Relaxed structures from a DFT study of P on O's site at the prismatic stacking fault on (11-20) in ZnO (P63mc)

They can include metastable forms and reference structures, such as a clean host or a free molecule. Learned potentials proposed many of the starting structures, and made any amorphous part.

A guest at one site (O119PZn120, charge -1), relaxed in r2SCAN:
240
Lattice="10.4233 0 0 0 11.2085 0 -2.6058 0 24.4823" pbc="T T T"
Zn -0.017 0.941 0.688
O 3.222 0.943 0.677
Zn 5.198 0.941 0.705
O 8.431 0.941 0.692
O 0.612 4.685 0.677
Zn 2.589 4.691 0.674
O 5.826 4.684 0.688
Zn 7.802 4.684 0.691
Zn 5.198 6.55 0.701
Zn -0.017 6.551 0.692
O 3.22 6.555 0.686
O 8.43 6.55 0.693
O 0.614 10.284 0.685
Zn 2.591 10.288 0.69
O 5.826 10.283 0.695
Zn 7.803 10.283 0.696
O 0.617 1.89 2.287
Zn 2.594 1.898 2.281
O 5.832 1.888 2.303
Zn 7.807 1.887 2.309
Zn -0.014 3.755 2.301
O 3.227 3.761 2.279
Zn 5.204 3.754 2.315
O 8.434 3.754 2.303
O 0.618 7.491 2.298
Zn 2.595 7.501 2.301
O 5.83 7.49 2.307
Zn 7.807 7.489 2.315
Zn -0.01 9.357 2.312
O 3.225 9.364 2.304
Zn 5.202 9.357 2.323
O 8.436 9.355 2.309
Zn -0.007 0.957 3.911
O 3.239 0.963 3.873
Zn 5.214 0.955 3.933
O 8.441 0.956 3.916
O 0.621 4.696 3.9
Zn 2.598 4.717 3.885
O 5.838 4.696 3.916
Zn 7.813 4.691 3.93
Zn -0.006 6.561 3.927
O 3.231 6.581 3.912
Zn 5.21 6.562 3.941
O 8.441 6.558 3.923
O 0.625 10.299 3.914
Zn 2.603 10.314 3.923
O 5.841 10.296 3.925
Zn 7.818 10.296 3.934
O 0.645 1.897 5.504
Zn 2.623 1.929 5.473
O 5.84 1.896 5.532
Zn 7.813 1.894 5.546
Zn 0.004 3.76 5.534
O 3.241 3.795 5.482
O 8.452 3.758 5.535
O 0.633 7.501 5.526
Zn 2.61 7.544 5.526
O 5.849 7.498 5.542
Zn 0.007 9.366 5.547
O 3.248 9.4 5.53
O 8.454 9.362 5.538
Zn 5.217 3.768 5.556
Zn 7.824 7.496 5.553
Zn 5.222 9.365 5.56
Zn 0.011 0.915 7.102
O 8.472 0.931 7.116
O 3.269 0.972 7.052
O 0.638 4.72 7.116
O 5.869 4.702 7.148
Zn 2.614 4.825 7.063
O 3.262 6.673 7.142
Zn 5.251 0.959 7.187
Zn 7.835 4.705 7.163
Zn 0.011 6.583 7.164
Zn 5.231 6.561 7.18
O 8.461 6.577 7.162
O 0.671 10.275 7.15
Zn 2.651 10.31 7.184
O 5.85 10.282 7.174
Zn 7.824 10.287 7.173
Zn 2.555 1.994 8.558
O 3.283 3.881 8.585
O 0.57 1.891 8.695
O 6.029 1.885 8.718
Zn 7.985 1.887 8.786
Zn 5.231 3.692 8.77
Zn 0.061 3.786 8.766
O 8.513 3.785 8.759
O 0.676 7.48 8.781
Zn 2.661 7.519 8.847
O 5.878 7.493 8.795
Zn 7.855 7.497 8.815
Zn 0.072 9.358 8.807
O 3.263 9.412 8.826
Zn 5.237 9.367 8.834
O 8.513 9.356 8.763
Zn 0.167 1.007 10.407
Zn 5.472 1.039 10.42
O 8.588 0.994 10.403
Zn 2.72 4.386 10.411
O 0.728 4.591 10.388
O 5.909 4.594 10.362
Zn 7.873 4.63 10.371
Zn 0.09 6.542 10.368
O 3.293 6.525 10.367
Zn 5.248 6.538 10.367
O 8.532 6.587 10.382
O 0.723 10.238 10.392
O 5.961 10.246 10.392
Zn 7.922 10.25 10.375
Zn 2.704 10.521 10.365
P 3.309 1.661 10.629
Zn 0.072 4.602 12.247
Zn 5.264 4.592 12.23
O 8.518 4.584 12.245
Zn 2.655 6.539 12.219
O 5.914 6.562 12.24
Zn 7.881 6.552 12.245
Zn 0.068 10.146 12.245
O 8.531 10.134 12.243
Zn 8.023 0.917 12.305
O 3.303 4.632 12.306
O 0.68 6.573 12.254
O 3.294 10.17 12.299
Zn 5.257 10.271 12.255
O 0.551 0.895 12.38
O 6.073 0.919 12.353
Zn 2.518 0.859 12.559
Zn 5.245 1.821 13.832
Zn 2.667 3.68 13.849
Zn 7.834 3.709 13.829
Zn 0.025 7.439 13.846
Zn 5.235 7.444 13.816
Zn 7.826 9.3 13.832
Zn 0.024 1.878 13.946
O 8.488 1.861 13.933
O 0.679 3.727 13.869
O 5.862 3.709 13.853
O 3.262 7.406 13.86
O 8.472 7.432 13.865
O 0.666 9.297 13.887
Zn 2.643 9.264 13.866
O 5.857 9.313 13.859
O 3.281 1.826 14.066
O 0.645 0.898 15.549
O 5.846 0.904 15.512
Zn 7.811 0.894 15.495
O 3.246 4.632 15.503
Zn 5.218 4.646 15.457
O 8.458 4.641 15.473
Zn 0.011 4.653 15.471
O 0.639 6.515 15.487
Zn 2.617 6.489 15.467
O 5.846 6.515 15.469
Zn 7.819 6.502 15.467
Zn 0.003 10.249 15.47
O 3.244 10.213 15.51
Zn 5.221 10.249 15.465
O 8.451 10.237 15.471
Zn 2.618 0.864 15.616
O 8.441 1.845 17.116
Zn -0.01 1.851 17.128
Zn 5.216 1.851 17.102
O 0.626 3.715 17.101
Zn 2.607 3.709 17.101
O 5.843 3.72 17.094
Zn 7.819 3.713 17.079
Zn -0.003 7.449 17.085
O 3.233 7.433 17.097
Zn 5.21 7.447 17.074
O 8.443 7.446 17.09
O 0.622 9.315 17.106
Zn 2.599 9.293 17.111
O 5.839 9.314 17.1
Zn 7.816 9.314 17.082
O 3.244 1.852 17.19
O 0.618 0.91 18.745
O 5.832 0.912 18.733
Zn 7.806 0.911 18.719
O -1.986 4.654 18.707
Zn -0.009 4.657 18.703
O 3.227 4.653 18.726
Zn 5.203 4.654 18.698
O 0.619 6.522 18.716
Zn 2.598 6.515 18.711
O 5.831 6.522 18.711
Zn 7.807 6.52 18.701
O 3.225 10.246 18.727
O -1.989 10.253 18.709
Zn -0.012 10.254 18.708
Zn 5.203 10.255 18.701
Zn 2.593 0.902 18.768
O -1.993 1.86 20.334
Zn -0.018 1.863 20.338
Zn 5.199 1.86 20.331
O 0.615 3.727 20.329
Zn 2.593 3.724 20.333
O 5.826 3.728 20.328
Zn 7.802 3.727 20.318
O -1.993 7.461 20.322
Zn -0.015 7.462 20.32
O 3.221 7.457 20.33
Zn 5.198 7.461 20.317
O 0.614 9.327 20.335
Zn 2.591 9.321 20.339
O 5.825 9.328 20.333
Zn 7.801 9.327 20.323
O 3.224 1.861 20.365
Zn 7.799 0.927 21.945
O -1.995 4.669 21.935
Zn -0.018 4.672 21.933
O 3.219 4.669 21.947
Zn 5.195 4.669 21.937
O 0.612 6.536 21.943
Zn 2.59 6.533 21.947
O 5.823 6.536 21.944
Zn 7.799 6.535 21.939
O -1.995 10.269 21.938
Zn -0.018 10.271 21.94
Zn 5.195 10.27 21.94
O 0.612 0.927 21.952
Zn 2.588 0.924 21.968
O 5.824 0.928 21.953
O 3.218 10.267 21.951
O 0.612 3.742 23.549
O -1.996 1.874 23.552
Zn -0.019 1.878 23.553
O 3.219 1.874 23.569
Zn 5.195 1.874 23.561
Zn 2.59 3.74 23.565
O 5.822 3.741 23.558
Zn 7.799 3.74 23.553
O -1.995 7.476 23.551
Zn -0.018 7.48 23.552
O 3.218 7.475 23.559
Zn 5.195 7.476 23.557
O 0.612 9.344 23.56
Zn 2.589 9.34 23.57
O 5.823 9.343 23.562
Zn 7.799 9.342 23.559

A guest at one site (O119PZn120, charge -1), relaxed in r2SCAN:
240
Lattice="10.4233 0 0 0 11.2085 0 -2.6058 0 24.4823" pbc="T T T"
Zn -0.018 0.938 0.683
O 3.218 0.94 0.671
Zn 5.195 0.94 0.699
O 8.429 0.938 0.68
O 0.609 4.68 0.662
Zn 2.586 4.685 0.653
O 5.824 4.678 0.682
Zn 7.799 4.678 0.685
Zn -0.02 6.544 0.681
O 3.218 6.548 0.66
Zn 5.195 6.543 0.695
O 8.427 6.545 0.682
O 0.61 10.281 0.677
Zn 2.588 10.287 0.679
O 5.823 10.281 0.688
Zn 7.799 10.281 0.694
O 3.234 3.733 2.232
O 0.618 1.873 2.287
Zn 2.598 1.877 2.3
O 5.833 1.869 2.305
Zn 7.808 1.871 2.309
Zn -0.018 3.736 2.279
Zn 5.207 3.737 2.311
O 8.432 3.739 2.286
O 0.615 7.48 2.285
Zn 2.592 7.493 2.275
O 5.83 7.481 2.298
Zn 7.806 7.477 2.311
Zn -0.013 9.345 2.301
Zn 5.201 9.348 2.317
O 8.434 9.344 2.298
O 3.224 9.355 2.281
Zn 2.608 4.68 3.837
Zn 0.003 0.94 3.918
Zn 5.207 0.943 3.942
O 8.448 0.937 3.91
O 3.235 0.953 3.9
O 0.631 4.673 3.871
O 5.837 4.668 3.914
Zn 7.808 4.668 3.922
Zn -0.008 6.532 3.909
O 3.237 6.543 3.858
Zn 5.214 6.535 3.925
O 8.44 6.537 3.913
O 0.624 10.28 3.904
Zn 2.603 10.307 3.903
O 5.84 10.283 3.919
Zn 7.814 10.282 3.926
O 3.254 3.749 5.412
O 0.669 1.851 5.522
Zn 7.808 1.866 5.544
Zn 0.02 3.706 5.486
O 8.475 3.713 5.494
O 0.634 7.478 5.5
Zn 2.61 7.504 5.461
O 5.847 7.466 5.529
Zn 7.816 7.471 5.545
Zn -0.006 9.336 5.523
O 3.254 9.347 5.472
Zn 5.226 9.335 5.549
O 8.445 9.342 5.528
Zn 2.656 1.88 5.572
O 5.834 1.866 5.556
Zn 5.227 3.753 5.585
Zn 2.553 4.762 6.982
O 3.262 0.817 7.101
Zn 0.027 0.885 7.114
O 8.482 0.917 7.119
O 0.559 4.692 7.075
O 6.026 4.676 7.112
Zn 7.985 4.677 7.148
Zn 5.235 6.47 7.147
Zn 0.022 6.568 7.146
O 3.264 6.62 7.057
O 0.645 10.223 7.146
Zn 2.624 10.186 7.135
Zn 5.231 0.931 7.201
O 8.479 6.585 7.16
O 5.855 10.25 7.165
Zn 7.824 10.275 7.161
Zn 2.582 1.649 8.789
O 0.583 1.758 8.775
O 6.029 1.788 8.783
Zn 7.99 1.863 8.787
Zn 0.207 3.716 8.787
P 3.294 3.742 8.801
Zn 5.512 3.723 8.814
O 8.591 3.742 8.779
O 0.683 7.45 8.77
Zn 2.668 7.387 8.769
O 5.86 7.428 8.765
Zn 7.83 7.475 8.797
Zn 0.032 9.31 8.786
O 3.261 9.281 8.753
Zn 5.231 9.297 8.786
O 8.479 9.345 8.771
Zn 5.26 0.932 10.327
O 3.3 0.771 10.374
Zn 0.058 0.9 10.403
O 8.517 0.954 10.413
O 6.075 4.652 10.441
Zn 8.035 4.661 10.387
Zn 5.246 6.541 10.377
Zn 0.059 6.628 10.404
O 8.519 6.667 10.417
O 0.678 10.131 10.42
Zn 2.656 10.062 10.413
O 5.898 10.162 10.391
Zn 7.863 10.216 10.381
O 0.568 4.664 10.46
O 3.29 6.761 10.493
Zn 2.565 4.742 10.594
Zn 2.668 0.897 12.227
O 5.867 0.972 12.233
Zn 5.277 4.664 12.241
Zn 5.243 10.211 12.243
O 0.694 0.948 12.268
Zn 7.837 0.951 12.252
Zn 0.037 4.703 12.336
O 8.504 4.673 12.315
O 5.874 6.641 12.274
Zn 7.83 6.607 12.26
O 0.692 6.657 12.292
Zn 2.665 6.72 12.332
O 3.277 10.134 12.297
Zn 0.029 10.2 12.275
O 8.484 10.198 12.269
O 3.308 4.761 12.406
Zn 0.017 1.874 13.818
O 3.239 1.852 13.829
Zn 5.219 1.876 13.811
O 8.46 1.861 13.848
Zn 7.823 3.729 13.844
O 0.653 3.738 13.893
Zn 2.63 3.73 13.873
O 5.849 3.742 13.861
Zn -0.003 7.494 13.882
Zn 5.227 7.497 13.869
O 8.452 7.475 13.889
Zn 7.823 9.339 13.861
O 0.631 9.358 13.908
Zn 2.603 9.355 13.917
O 5.854 9.367 13.884
O 3.261 7.511 13.979
Zn 7.806 0.941 15.462
O 0.62 0.959 15.476
Zn 2.594 0.955 15.463
O 5.831 0.962 15.465
Zn -0.012 4.675 15.49
O 3.232 4.657 15.521
Zn 5.204 4.679 15.467
O 8.439 4.66 15.488
O 0.619 6.538 15.502
Zn 2.595 6.513 15.519
O 5.838 6.542 15.496
Zn 7.81 6.524 15.482
Zn -0.017 10.309 15.496
O 3.231 10.306 15.523
Zn 5.204 10.304 15.479
O 8.434 10.286 15.492
Zn -0.018 1.878 17.086
O 3.219 1.872 17.096
Zn 5.196 1.88 17.08
O 8.428 1.871 17.089
O 0.612 3.741 17.11
Zn 2.588 3.734 17.118
O 5.825 3.745 17.097
Zn 7.799 3.736 17.093
Zn -0.017 7.486 17.098
O 3.219 7.481 17.125
Zn 5.194 7.483 17.092
O 8.43 7.478 17.099
Zn 2.591 9.345 17.107
Zn 7.798 9.343 17.091
O 0.613 9.351 17.103
O 5.823 9.351 17.097
O 0.608 0.941 18.706
Zn 2.585 0.938 18.705
O 5.818 0.943 18.704
Zn 7.795 0.937 18.699
Zn -0.025 4.682 18.71
O 3.216 4.679 18.729
Zn 5.191 4.681 18.704
O 8.423 4.678 18.71
O 0.607 6.546 18.716
Zn 2.584 6.542 18.727
O 5.819 6.547 18.716
Zn 7.794 6.544 18.706
Zn -0.023 10.285 18.711
O 3.215 10.283 18.726
Zn 5.19 10.284 18.708
O 8.424 10.281 18.711
O -2.002 1.874 20.317
Zn -0.024 1.876 20.318
O 3.21 1.873 20.325
Zn 5.187 1.875 20.318
O 0.606 3.74 20.319
Zn 2.582 3.738 20.334
O 5.815 3.741 20.322
Zn 7.791 3.739 20.318
O -2.002 7.481 20.323
Zn -0.026 7.485 20.323
O 3.212 7.482 20.339
Zn 5.188 7.482 20.326
O 0.605 9.348 20.325
Zn 2.582 9.347 20.334
O 5.816 9.349 20.326
Zn 7.792 9.346 20.322
O 0.605 0.941 21.931
Zn 2.582 0.94 21.943
O 5.816 0.941 21.934
Zn 7.792 0.94 21.933
O -2.003 4.678 21.928
Zn -0.026 4.681 21.927
O 3.212 4.678 21.943
Zn 5.187 4.678 21.936
O 0.605 6.544 21.931
Zn 2.582 6.542 21.949
O 5.815 6.544 21.94
Zn 7.791 6.543 21.936
O -2.002 10.283 21.935
Zn -0.025 10.286 21.937
O 3.211 10.284 21.946
Zn 5.187 10.284 21.941
O -1.999 1.874 23.544
Zn -0.021 1.877 23.55
O 0.61 3.739 23.527
O 5.817 3.74 23.546
Zn 7.792 3.738 23.543
O -2 7.482 23.544
Zn -0.024 7.486 23.542
O 0.608 9.349 23.543
O 3.213 1.873 23.555
Zn 5.189 1.874 23.556
Zn 2.585 3.74 23.561
O 3.213 7.481 23.556
Zn 5.188 7.481 23.558
Zn 2.585 9.347 23.564
O 5.817 9.347 23.552
Zn 7.793 9.347 23.552

A guest at one site (O119PZn120, charge -1), relaxed in r2SCAN:
240
Lattice="10.4233 0 0 0 11.2085 0 -2.6058 0 24.4823" pbc="T T T"
Zn -0.024 0.935 0.701
O 3.217 0.936 0.727
Zn 5.192 0.937 0.694
O 8.424 0.937 0.699
O 0.607 4.679 0.703
Zn 2.584 4.684 0.712
O 5.819 4.677 0.701
Zn 7.795 4.678 0.691
Zn -0.023 6.543 0.692
O 3.215 6.546 0.707
Zn 5.192 6.544 0.689
O 8.424 6.544 0.694
O 0.609 10.28 0.7
Zn 2.587 10.282 0.7
O 5.819 10.279 0.695
Zn 7.795 10.279 0.689
O 0.606 1.875 2.313
Zn 2.582 1.877 2.329
O 5.817 1.873 2.314
Zn 7.792 1.875 2.307
Zn -0.025 3.738 2.308
O 3.213 3.741 2.324
Zn 5.189 3.739 2.31
O 8.422 3.74 2.308
O 0.606 7.478 2.309
Zn 2.583 7.481 2.317
O 5.817 7.477 2.31
Zn 7.793 7.479 2.305
Zn -0.023 9.342 2.308
O 3.212 9.345 2.319
Zn 5.189 9.343 2.306
O 8.423 9.344 2.308
Zn -0.025 0.93 3.918
O 3.214 0.935 3.936
Zn 5.189 0.932 3.925
O 8.423 0.935 3.918
O 0.607 4.675 3.919
Zn 2.583 4.679 3.935
O 5.817 4.673 3.926
Zn 7.793 4.676 3.922
Zn -0.024 6.539 3.919
O 3.213 6.543 3.929
Zn 5.189 6.539 3.923
O 8.423 6.542 3.918
O 0.607 10.275 3.922
Zn 2.584 10.279 3.933
O 5.817 10.274 3.924
Zn 7.794 10.278 3.922
O 0.612 1.87 5.521
O 5.82 1.867 5.537
Zn 7.795 1.874 5.532
Zn -0.021 3.732 5.531
O 3.215 3.741 5.544
Zn 5.191 3.732 5.542
O 8.425 3.739 5.531
O 0.61 7.473 5.527
Zn 2.586 7.479 5.547
O 5.82 7.47 5.537
Zn 7.796 7.478 5.535
Zn -0.02 9.336 5.538
O 3.215 9.345 5.545
Zn 5.191 9.336 5.542
O 8.426 9.342 5.533
Zn 2.587 1.876 5.55
Zn -0.017 0.92 7.126
O 8.432 0.938 7.134
O 0.615 4.665 7.133
Zn 7.799 4.679 7.148
Zn -0.017 6.524 7.138
O 8.432 6.54 7.139
O 0.617 10.268 7.143
O 3.223 0.941 7.153
Zn 5.195 0.92 7.151
Zn 2.589 4.681 7.162
O 5.826 4.66 7.152
O 3.221 6.545 7.152
Zn 5.194 6.523 7.151
Zn 2.592 10.287 7.165
O 5.827 10.265 7.151
Zn 7.801 10.285 7.151
O 0.642 1.864 8.713
O 0.638 7.47 8.728
O 8.452 9.34 8.747
Zn 2.615 1.873 8.795
O 5.843 1.858 8.755
Zn 7.815 1.873 8.767
Zn 0 3.722 8.762
O 3.238 3.744 8.764
Zn 5.211 3.723 8.787
O 8.447 3.739 8.752
Zn 2.612 7.487 8.786
O 5.84 7.46 8.754
Zn 7.813 7.48 8.767
Zn 0.004 9.332 8.778
Zn 5.211 9.328 8.785
O 3.238 9.353 8.77
Zn 0.029 0.935 10.292
O 8.484 0.962 10.323
O 0.665 4.634 10.318
Zn 0.022 6.598 10.333
O 3.282 0.984 10.368
Zn 5.246 0.952 10.361
Zn 2.633 4.642 10.372
O 5.873 4.61 10.368
Zn 7.841 4.636 10.356
O 3.274 6.602 10.366
Zn 5.239 6.574 10.368
O 8.475 6.602 10.351
O 0.667 10.192 10.365
Zn 2.632 10.244 10.389
O 5.883 10.192 10.37
Zn 7.854 10.211 10.371
O 0.696 1.053 12.107
Zn 7.865 0.95 12.203
O 5.904 0.973 12.206
O 3.271 4.614 12.231
Zn 5.234 4.64 12.248
O 8.491 4.622 12.209
Zn 0.037 4.686 12.188
O 0.682 6.622 12.174
O 5.875 6.602 12.227
Zn 7.841 6.569 12.23
O 8.532 10.212 12.219
Zn 2.66 0.99 12.276
Zn 2.646 6.577 12.251
O 3.263 10.221 12.254
Zn 5.231 10.246 12.251
Zn 0.088 10.286 12.283
Zn -0.036 1.989 13.651
O 3.431 1.883 13.798
Zn 5.39 1.883 13.838
O 8.392 1.903 13.772
Zn 2.64 3.68 13.833
O 0.671 3.845 13.771
O 5.882 3.793 13.849
Zn 7.85 3.779 13.835
Zn 0.029 7.4 13.817
O 8.474 7.426 13.834
Zn 5.229 7.478 13.838
O 0.669 9.24 13.8
O 5.892 9.327 13.807
Zn 7.86 9.302 13.788
O 3.259 7.451 13.853
Zn 2.64 9.345 13.883
P 0.672 0.948 15.472
Zn 2.896 0.919 15.474
O 5.986 0.941 15.471
Zn 8.027 0.922 15.476
Zn 0.055 4.61 15.48
O 3.237 4.639 15.469
Zn 5.208 4.684 15.472
O 8.493 4.665 15.47
O 0.642 6.507 15.464
Zn 2.617 6.508 15.469
O 5.859 6.55 15.465
Zn 7.837 6.524 15.469
Zn -0.043 10.064 15.475
O 3.43 10.203 15.468
O 8.381 10.168 15.466
Zn 5.393 10.269 15.471
Zn 2.628 9.348 17.041
O 3.426 1.892 17.144
Zn 5.388 1.875 17.098
Zn 2.628 3.687 17.094
O 5.874 3.788 17.091
Zn 7.843 3.787 17.099
Zn 0.02 7.378 17.109
O 8.463 7.428 17.103
O 3.247 7.455 17.083
Zn 5.219 7.469 17.083
O 0.656 9.219 17.14
O 5.878 9.318 17.131
Zn 7.848 9.302 17.13
O 8.376 1.909 17.178
O 0.656 3.836 17.188
Zn -0.05 1.973 17.29
Zn 2.622 0.96 18.668
O 3.241 4.671 18.721
Zn 5.21 4.671 18.708
Zn 2.622 6.54 18.703
O 5.838 6.542 18.721
Zn 7.811 6.542 18.727
O -1.933 10.265 18.724
Zn 0.056 10.292 18.671
O 3.228 10.28 18.693
Zn 5.202 10.274 18.702
O 5.871 0.912 18.756
Zn 7.84 0.91 18.763
O -1.971 4.685 18.752
Zn 0.004 4.708 18.793
O 0.65 6.55 18.775
O 0.652 0.952 18.854
O 3.234 1.871 20.34
Zn 5.204 1.868 20.327
Zn 2.609 3.737 20.326
O 5.835 3.737 20.337
Zn 7.81 3.734 20.34
O -1.981 7.484 20.345
Zn -0.001 7.51 20.346
O 3.235 7.486 20.332
Zn 5.21 7.483 20.323
O 5.844 9.346 20.336
O 0.63 9.364 20.345
Zn 2.603 9.356 20.305
Zn 7.823 9.353 20.327
O -1.974 1.876 20.379
Zn 0.002 1.883 20.425
O 0.633 3.745 20.394
Zn 2.603 0.938 21.941
Zn 5.2 4.677 21.939
Zn 2.596 6.549 21.933
O 5.83 6.543 21.949
Zn 7.806 6.546 21.945
Zn -0.006 10.285 21.948
O 3.228 10.278 21.944
Zn 5.204 10.279 21.937
O 0.631 0.932 22.025
O 5.827 0.938 21.962
Zn 7.801 0.936 21.969
O -1.99 4.681 21.964
Zn -0.013 4.695 21.978
O 3.225 4.682 21.955
O 0.619 6.556 21.967
O -1.985 10.282 21.959
O -1.995 1.88 23.585
Zn -0.018 1.884 23.603
O 3.219 1.877 23.572
Zn 5.193 1.877 23.562
O 0.614 3.748 23.592
Zn 2.59 3.743 23.558
O 5.822 3.743 23.566
Zn 7.798 3.743 23.566
O -1.994 7.48 23.57
Zn -0.016 7.486 23.572
O 3.218 7.48 23.564
Zn 5.194 7.479 23.554
O 0.614 9.347 23.577
Zn 2.59 9.347 23.55
O 5.825 9.344 23.565
Zn 7.801 9.344 23.561

A guest at one site (O119PZn120, charge -1), relaxed in r2SCAN:
240
Lattice="10.4233 0 0 0 11.2085 0 -2.6058 0 24.4823" pbc="T T T"
O 0.631 4.674 0.636
Zn 2.607 4.679 0.595
O 3.238 6.542 0.622
Zn 0.005 0.942 0.685
Zn 5.208 0.945 0.709
O 8.45 0.936 0.677
O 3.235 0.952 0.67
O 5.84 4.669 0.678
Zn 7.81 4.665 0.688
Zn -0.007 6.532 0.672
Zn 5.215 6.535 0.69
O 8.441 6.535 0.675
O 0.625 10.281 0.667
Zn 2.604 10.306 0.669
O 5.841 10.284 0.683
Zn 7.816 10.281 0.689
O 3.257 3.746 2.165
Zn 2.61 7.499 2.226
O 3.255 9.342 2.237
O 0.673 1.853 2.288
Zn 2.661 1.877 2.344
O 5.834 1.868 2.323
Zn 7.808 1.862 2.311
Zn 0.022 3.707 2.253
O 8.477 3.708 2.258
Zn 5.228 3.756 2.348
O 0.635 7.48 2.262
O 5.847 7.467 2.295
Zn 7.816 7.466 2.306
Zn -0.006 9.338 2.284
Zn 5.227 9.336 2.311
O 8.444 9.337 2.29
Zn 2.557 4.759 3.735
O 0.559 4.703 3.841
O 3.261 6.621 3.83
O 3.261 0.8 3.873
Zn 0.03 0.889 3.881
O 8.483 0.903 3.881
O 6.03 4.689 3.872
Zn 7.993 4.668 3.917
Zn 5.234 6.483 3.92
Zn 0.026 6.581 3.915
O 8.48 6.58 3.922
O 0.645 10.223 3.908
Zn 2.624 10.167 3.904
O 5.853 10.251 3.929
Zn 7.824 10.262 3.928
Zn 5.233 0.936 3.972
Zn 2.563 1.634 5.545
O 0.564 1.758 5.546
O 6.032 1.792 5.548
Zn 7.995 1.847 5.546
Zn 0.206 3.722 5.546
P 3.282 3.727 5.55
Zn 5.507 3.723 5.548
O 8.587 3.73 5.547
Zn 2.665 7.387 5.545
O 5.841 7.435 5.547
O 0.677 7.46 5.544
Zn 7.814 7.468 5.545
Zn 0.02 9.319 5.544
O 3.249 9.286 5.543
Zn 5.225 9.308 5.547
O 8.464 9.337 5.546
Zn 5.234 0.925 7.117
O 3.263 0.802 7.214
Zn 0.028 0.875 7.203
O 8.484 0.908 7.21
O 6.033 4.683 7.222
Zn 7.994 4.679 7.17
Zn 5.232 6.474 7.169
Zn 0.025 6.573 7.169
O 8.481 6.588 7.17
O 0.646 10.213 7.183
Zn 2.624 10.171 7.18
O 5.855 10.243 7.164
Zn 7.824 10.269 7.159
O 0.558 4.697 7.252
O 3.262 6.632 7.261
Zn 2.554 4.775 7.356
Zn 2.672 1.885 8.748
O 0.685 1.843 8.792
O 5.846 1.86 8.765
Zn 7.818 1.871 8.788
Zn 0.029 3.695 8.845
Zn 5.242 3.749 8.758
O 8.486 3.718 8.829
O 0.648 7.467 8.822
O 5.859 7.456 8.796
Zn 7.827 7.474 8.797
Zn 0.004 9.323 8.817
O 3.269 9.35 8.846
Zn 5.239 9.326 8.794
O 8.456 9.345 8.796
O 3.271 3.754 8.915
Zn 2.622 7.508 8.878
Zn 0.035 0.975 10.381
O 3.267 1.018 10.404
Zn 5.234 0.981 10.365
O 8.487 1.001 10.397
O 0.669 4.595 10.442
O 5.871 4.602 10.409
Zn 7.835 4.631 10.387
Zn 0.026 6.548 10.392
Zn 5.238 6.562 10.382
O 8.481 6.59 10.398
O 0.66 10.222 10.405
O 5.877 10.229 10.394
Zn 2.631 10.283 10.392
Zn 7.845 10.254 10.379
Zn 2.641 4.616 10.485
O 3.271 6.595 10.452
O 0.657 1.006 12.263
Zn 2.629 0.998 12.26
O 5.867 1.012 12.251
Zn 7.836 0.98 12.252
Zn 0.01 4.642 12.288
O 3.275 4.64 12.338
Zn 5.243 4.644 12.269
O 8.467 4.618 12.272
O 0.651 6.602 12.275
Zn 2.621 6.593 12.296
O 5.873 6.606 12.265
Zn 7.839 6.579 12.257
O 3.262 10.242 12.274
O 8.473 10.226 12.26
Zn 0.018 10.254 12.262
Zn 5.231 10.259 12.251
Zn -0.007 1.882 13.847
Zn 5.208 1.885 13.841
Zn -0.009 7.498 13.849
Zn 5.208 7.495 13.842
Zn 7.809 9.341 13.84
O 3.233 1.869 13.878
O 8.442 1.864 13.865
O 0.624 3.746 13.886
Zn 2.597 3.73 13.889
O 5.84 3.75 13.88
Zn 7.811 3.731 13.853
O 3.234 7.491 13.892
O 8.44 7.475 13.865
O 0.625 9.362 13.867
Zn 2.601 9.354 13.85
O 5.835 9.364 13.861
O 0.61 0.948 15.477
Zn 2.585 0.931 15.483
Zn 7.795 0.929 15.472
O 5.821 0.95 15.475
Zn -0.023 4.696 15.482
O 3.218 4.68 15.504
Zn 5.191 4.694 15.479
O 8.427 4.675 15.478
Zn 2.586 6.541 15.488
Zn 7.794 6.538 15.471
O 0.61 6.557 15.476
O 5.821 6.558 15.476
Zn -0.023 10.296 15.474
O 3.217 10.28 15.486
Zn 5.191 10.295 15.472
O 8.426 10.275 15.473
Zn -0.023 1.882 17.086
O 3.212 1.875 17.095
Zn 5.189 1.881 17.086
O 8.423 1.873 17.084
O 0.607 3.745 17.086
Zn 2.583 3.739 17.105
O 5.817 3.747 17.09
Zn 7.792 3.738 17.085
Zn -0.024 7.49 17.084
O 3.213 7.483 17.099
Zn 5.189 7.488 17.088
O 8.423 7.48 17.084
Zn 2.583 9.347 17.094
Zn 7.793 9.345 17.084
O 0.606 9.354 17.085
O 5.817 9.354 17.087
O 0.606 0.943 18.698
Zn 2.583 0.94 18.712
O 5.817 0.944 18.702
Zn 7.793 0.94 18.7
Zn -0.026 4.685 18.693
O 3.213 4.681 18.713
Zn 5.188 4.683 18.705
O 8.422 4.68 18.695
O 0.606 6.549 18.693
Zn 2.583 6.545 18.711
O 5.816 6.549 18.702
Zn 7.792 6.545 18.698
Zn -0.024 10.289 18.699
O 3.212 10.284 18.708
Zn 5.188 10.286 18.704
O 8.422 10.283 18.698
O -1.998 1.875 20.311
Zn -0.02 1.878 20.317
O 3.214 1.875 20.323
Zn 5.19 1.876 20.323
O 0.611 3.741 20.291
Zn 2.586 3.741 20.328
O 5.818 3.742 20.312
Zn 7.793 3.739 20.308
O -1.999 7.483 20.307
Zn -0.023 7.489 20.306
O 3.214 7.483 20.319
Zn 5.189 7.483 20.321
Zn 2.586 9.349 20.326
O 5.818 9.349 20.315
Zn 7.794 9.348 20.316
O 0.609 9.351 20.306
O 0.614 0.941 21.921
Zn 2.59 0.94 21.948
O 5.825 0.938 21.929
Zn 7.801 0.938 21.932
O -1.995 4.681 21.91
Zn -0.019 4.686 21.899
O 3.22 4.68 21.931
Zn 5.194 4.68 21.934
O 0.613 6.55 21.906
Zn 2.59 6.545 21.941
O 5.822 6.546 21.928
Zn 7.798 6.546 21.927
O -1.994 10.281 21.923
Zn -0.017 10.288 21.926
O 3.218 10.282 21.934
Zn 5.194 10.281 21.94
O -1.986 1.873 23.536
O 0.63 3.732 23.475
O 5.827 3.738 23.533
Zn 7.801 3.736 23.526
O -1.99 7.481 23.531
Zn -0.013 7.494 23.522
O 3.225 7.482 23.545
O 5.83 9.344 23.544
Zn 7.806 9.346 23.547
O 0.619 9.356 23.528
Zn -0.006 1.876 23.551
O 3.228 1.869 23.554
Zn 5.204 1.871 23.558
Zn 2.603 3.738 23.559
Zn 5.201 7.477 23.557
Zn 2.596 9.349 23.563
